Relaxed surfaces of LaNiIn (C2/m)

Miller indices refer to the conventional cell with roughly a = 11.9 Å, b = 4.5 Å, c = 5.2 Å, beta = 102.0°. A slab's termination, or an adsorbate's site, needn't be the most stable one. Unless it was free, the lattice is the bulk crystal's, which may come from another functional.

A (100) slab with N added as an adsorbate (In8La8NNi8), relaxed in RPBE with the first 14 atoms held:
25
Lattice="4.5755 5.2942 0 -4.5755 5.2942 0 0 0 25.4268" pbc="T T F"
In 0 2.63 6.663
In 0 7.924 6.663
La -2.288 5.342 6.977
La 2.288 5.342 6.977
Ni -2.288 2.875 8.107
Ni 2.288 2.875 8.107
Ni 0 4.299 8.82
Ni 0 9.594 8.82
La 0 1.732 9.943
La 0 7.026 9.943
In -2.288 4.376 10.355
In 2.288 4.376 10.355
In -2.288 7.084 12.572
In 2.288 7.084 12.572
La 0 9.732 12.938
La 0 4.384 13.092
Ni 0 1.745 14.026
Ni 0 7.209 14.054
Ni -2.308 3.071 14.895
Ni 2.308 3.071 14.895
N 0 5.465 15.207
La -2.048 5.946 16.073
La 2.048 5.946 16.073
In 0 8.903 16.204
In 0 3.196 16.32
